Relaxed crystal structures

MnTi2O5 (Cc), relaxed in r2SCAN+U:
{"group": "Cc", "cell": {"a": 10.459, "b": 5.086, "c": 7.064, "beta": 111.15}, "sites": [["Mn", "4a", 0.14, 0.4939, 0.215], ["Ti", "4a", -0.0004, -0.0093, -0.0248], ["Ti", "4a", 0.863, 0.4953, 0.2519], ["O", "4a", 0.9859, 0.8159, 0.2352], ["O", "4a", 0.9052, 0.3347, 0.0231], ["O", "4a", 0.0661, 0.3276, 0.4226], ["O", "4a", 0.3213, 0.3268, 0.8367], ["O", "4a", 0.6867, 0.3782, 0.6311]]}

MnTi2O5 (P-1), relaxed in r2SCAN+U:
{"group": "P-1", "cell": {"a": 5.819, "b": 5.088, "c": 7.094, "alpha": 91.2, "beta": 108.88, "gamma": 62.86}, "sites": [["Mn", "2i", 0.2862, 0.3566, 0.2339], ["Ti", "1a", 0, 0, 0], ["Ti", "1b", 0, 0, 0.5], ["Ti", "2i", 0.7349, 0.6291, 0.2717], ["O", "2i", 0.9804, 0.8278, 0.2424], ["O", "2i", 0.8499, 0.4035, 0.0663], ["O", "2i", 0.1696, 0.241, 0.465], ["O", "2i", 0.6528, 0.3527, 0.3602], ["O", "2i", 0.3826, 0.9287, 0.1501]]}
